Relaxed structures from a DFT study of Se on Si's site next to interstitial O in Si (Fd-3m)

They can include metastable forms, forms that only their symmetry keeps from distorting, and reference structures, such as a clean host or a free molecule. Many lattices were held, and may come from another functional. Learned potentials proposed many of the starting structures, and made any amorphous part.

A supercell with the defect (1 O, 1 Se and 63 Si atoms), relaxed in r2SCAN:
65
Lattice="10.8884 0 0 0 0 10.8885 0 -10.8885 0" pbc="T T T"
Si 6.169 -4.749 0.645
Si 0.638 -10.145 0.679
Si 8.806 -7.505 0.701
Si 3.402 -7.432 0.679
Si 0.671 -4.761 0.671
Si 8.856 -2.029 0.654
Si 6.091 -10.15 0.782
Se 3.19 -2.026 0.895
Si 2.039 -6.089 2.043
Si 7.472 -6.109 2.034
Si 10.218 -3.377 2.027
Si 7.489 -0.684 2.033
Si 4.739 -8.771 2.078
Si 10.182 -8.83 2.061
Si 4.934 -3.485 2.149
Si 1.854 -0.462 2.226
Si 8.84 -10.222 3.412
Si 3.402 -10.145 3.443
Si 0.683 -7.476 3.399
Si 6.132 -7.473 3.416
Si 3.413 -4.765 3.414
Si 8.856 -4.755 3.378
Si 0.639 -2.035 3.443
Si 6.162 -2.025 3.425
Si 7.503 -3.407 4.746
Si 4.775 -0.657 4.749
Si 7.481 -8.855 4.765
Si 2.023 -8.829 4.788
Si 4.746 -6.167 4.759
Si 10.217 -6.109 4.752
Si 2.056 -3.378 4.751
Si 10.186 -0.688 4.788
Si 6.158 -4.84 6.047
Si 0.674 -10.22 6.133
Si 6.123 -10.215 6.143
Si 8.863 -7.503 6.108
Si 0.704 -4.756 6.113
Si 8.846 -2.072 6.129
Si 3.428 -2.03 6.113
Si 3.385 -7.506 6.167
Si 4.804 -3.485 7.351
Si 4.768 -8.863 7.52
Si 10.207 -8.853 7.49
Si 7.506 -6.152 7.467
Si 2.049 -6.109 7.498
Si 10.228 -3.409 7.47
Si 2.052 -0.684 7.483
Si 7.512 -0.689 7.46
Si 6.317 -2.303 8.654
Si 8.827 -10.211 8.849
Si 0.667 -7.471 8.839
Si 6.124 -7.482 8.846
Si 8.926 -4.842 8.815
Si 3.437 -4.747 8.802
Si 0.658 -2.023 8.81
Si 3.303 -10.152 8.882
O 5.249 -1.693 9.728
Si 1.936 -3.48 10.04
Si 7.451 -8.86 10.205
Si 2.004 -8.772 10.23
Si 10.216 -6.167 10.227
Si 4.78 -6.091 10.189
Si 7.62 -3.487 10.166
Si 10.22 -0.656 10.195
Si 4.514 -0.472 10.461

A supercell with the defect (1 O, 1 Se and 63 Si atoms), relaxed in HSE06:
65
Lattice="10.8884 0 0 0 0 10.8885 0 -10.8885 0" pbc="T T T"
Si 6.17 -4.75 0.645
Si 0.639 -10.146 0.677
Si 8.805 -7.507 0.701
Si 3.402 -7.432 0.68
Si 0.67 -4.762 0.671
Si 8.856 -2.031 0.655
Si 6.09 -10.151 0.785
Se 3.193 -2.032 0.892
Si 2.039 -6.088 2.044
Si 7.473 -6.109 2.035
Si 10.218 -3.378 2.026
Si 7.491 -0.683 2.034
Si 4.739 -8.77 2.079
Si 10.184 -8.831 2.061
Si 4.933 -3.483 2.149
Si 1.86 -0.466 2.22
Si 8.842 -10.222 3.413
Si 3.404 -10.146 3.444
Si 0.684 -7.477 3.399
Si 6.132 -7.472 3.417
Si 3.414 -4.765 3.415
Si 8.856 -4.755 3.378
Si 0.641 -2.036 3.441
Si 6.163 -2.023 3.427
Si 7.503 -3.409 4.746
Si 7.482 -8.854 4.765
Si 2.023 -8.83 4.788
Si 4.746 -6.167 4.759
Si 10.218 -6.109 4.752
Si 2.056 -3.378 4.751
Si 4.776 -0.657 4.75
Si 10.188 -0.689 4.786
Si 6.158 -4.841 6.047
Si 0.673 -10.221 6.132
Si 6.124 -10.215 6.143
Si 8.863 -7.502 6.109
Si 0.705 -4.756 6.114
Si 8.848 -2.074 6.127
Si 3.427 -2.03 6.113
Si 3.385 -7.508 6.167
Si 4.804 -3.487 7.351
Si 4.767 -8.863 7.521
Si 10.207 -8.853 7.491
Si 7.506 -6.152 7.468
Si 2.049 -6.109 7.498
Si 10.229 -3.41 7.471
Si 2.051 -0.683 7.482
Si 7.516 -0.689 7.457
Si 6.316 -2.3 8.652
Si 8.828 -10.211 8.849
Si 0.665 -7.469 8.839
Si 6.124 -7.482 8.848
Si 8.925 -4.841 8.816
Si 3.436 -4.749 8.802
Si 0.656 -2.021 8.81
Si 3.299 -10.149 8.883
O 5.245 -1.681 9.714
Si 1.936 -3.478 10.042
Si 7.45 -8.861 10.207
Si 2.002 -8.769 10.231
Si 10.214 -6.166 10.229
Si 4.78 -6.091 10.19
Si 7.618 -3.485 10.165
Si 10.219 -0.656 10.195
Si 4.509 -0.474 10.462

A supercell with the defect (1 O, 1 Se and 63 Si atoms), relaxed in PBEsol:
65
Lattice="10.8884 0 0 0 0 10.8885 0 -10.8885 0" pbc="T T T"
Si 6.171 -4.741 0.637
Si 0.642 -10.14 0.672
Si 8.797 -7.506 0.709
Si 3.407 -7.425 0.675
Si 0.67 -4.762 0.674
Si 8.862 -2.026 0.651
Si 6.095 -10.156 0.777
Se 3.173 -2.04 0.912
Si 2.038 -6.09 2.045
Si 7.465 -6.1 2.037
Si 10.217 -3.376 2.026
Si 7.496 -0.684 2.029
Si 4.742 -8.769 2.068
Si 10.184 -8.832 2.062
Si 4.922 -3.476 2.14
Si 1.837 -0.454 2.243
Si 8.845 -10.227 3.412
Si 3.407 -10.139 3.44
Si 0.684 -7.478 3.398
Si 6.133 -7.475 3.414
Si 3.411 -4.765 3.414
Si 8.855 -4.752 3.378
Si 6.162 -2.019 3.421
Si 0.631 -2.042 3.452
Si 7.5 -3.406 4.744
Si 4.78 -0.65 4.744
Si 7.486 -8.855 4.76
Si 2.021 -8.83 4.787
Si 4.741 -6.175 4.758
Si 10.22 -6.106 4.75
Si 2.057 -3.377 4.752
Si 10.179 -0.695 4.798
Si 6.162 -4.849 6.039
Si 0.674 -10.225 6.131
Si 6.124 -10.208 6.14
Si 8.867 -7.503 6.104
Si 0.705 -4.752 6.114
Si 8.834 -2.074 6.142
Si 3.431 -2.025 6.107
Si 3.376 -7.506 6.175
Si 4.807 -3.485 7.338
Si 4.77 -8.861 7.52
Si 10.211 -8.854 7.488
Si 7.51 -6.153 7.463
Si 2.045 -6.099 7.505
Si 10.229 -3.408 7.474
Si 2.057 -0.684 7.479
Si 7.504 -0.677 7.468
Si 6.319 -2.308 8.65
Si 8.829 -10.205 8.847
Si 0.668 -7.473 8.838
Si 6.127 -7.479 8.843
Si 8.933 -4.85 8.813
Si 3.444 -4.738 8.8
Si 0.661 -2.018 8.81
Si 3.309 -10.156 8.88
O 5.222 -1.747 9.744
Si 1.944 -3.472 10.052
Si 7.451 -8.858 10.203
Si 2.014 -8.768 10.228
Si 10.216 -6.174 10.234
Si 4.785 -6.086 10.184
Si 7.631 -3.486 10.164
Si 10.224 -0.65 10.19
Si 4.506 -0.487 10.468

A supercell with the defect (1 O, 1 Se and 63 Si atoms), relaxed in RPBE:
65
Lattice="10.8884 0 0 0 0 10.8885 0 -10.8885 0" pbc="T T T"
Si 6.172 -4.745 0.639
Si 0.638 -10.138 0.673
Si 8.799 -7.506 0.705
Si 3.405 -7.426 0.677
Si 0.668 -4.764 0.673
Si 8.86 -2.027 0.652
Si 6.094 -10.151 0.781
Se 3.173 -2.039 0.911
Si 2.037 -6.09 2.046
Si 7.468 -6.103 2.036
Si 10.218 -3.376 2.026
Si 7.493 -0.684 2.03
Si 4.741 -8.767 2.073
Si 10.182 -8.831 2.062
Si 4.927 -3.486 2.144
Si 1.838 -0.446 2.242
Si 8.842 -10.225 3.412
Si 3.407 -10.139 3.443
Si 0.683 -7.479 3.398
Si 6.133 -7.472 3.416
Si 3.413 -4.767 3.416
Si 8.856 -4.753 3.377
Si 0.634 -2.038 3.449
Si 6.162 -2.023 3.422
Si 7.502 -3.408 4.744
Si 4.778 -0.654 4.745
Si 7.483 -8.855 4.762
Si 2.021 -8.83 4.789
Si 4.741 -6.174 4.76
Si 10.219 -6.107 4.751
Si 2.057 -3.377 4.751
Si 10.181 -0.692 4.794
Si 6.162 -4.848 6.04
Si 0.674 -10.223 6.132
Si 6.123 -10.211 6.14
Si 8.866 -7.503 6.105
Si 0.705 -4.753 6.113
Si 8.84 -2.074 6.135
Si 3.43 -2.027 6.109
Si 3.379 -7.507 6.173
Si 4.808 -3.487 7.34
Si 4.769 -8.862 7.52
Si 10.21 -8.853 7.489
Si 7.509 -6.154 7.465
Si 2.047 -6.101 7.502
Si 10.23 -3.409 7.473
Si 2.056 -0.684 7.48
Si 7.511 -0.679 7.461
Si 6.327 -2.307 8.645
Si 8.829 -10.207 8.848
Si 0.668 -7.47 8.837
Si 6.126 -7.481 8.844
Si 8.933 -4.849 8.812
Si 3.443 -4.742 8.8
Si 0.661 -2.02 8.81
Si 3.304 -10.15 8.879
O 5.234 -1.726 9.738
Si 1.939 -3.48 10.047
Si 7.45 -8.86 10.204
Si 2.008 -8.767 10.229
Si 10.215 -6.174 10.233
Si 4.783 -6.089 10.186
Si 7.631 -3.489 10.164
Si 10.222 -0.653 10.192
Si 4.505 -0.475 10.469
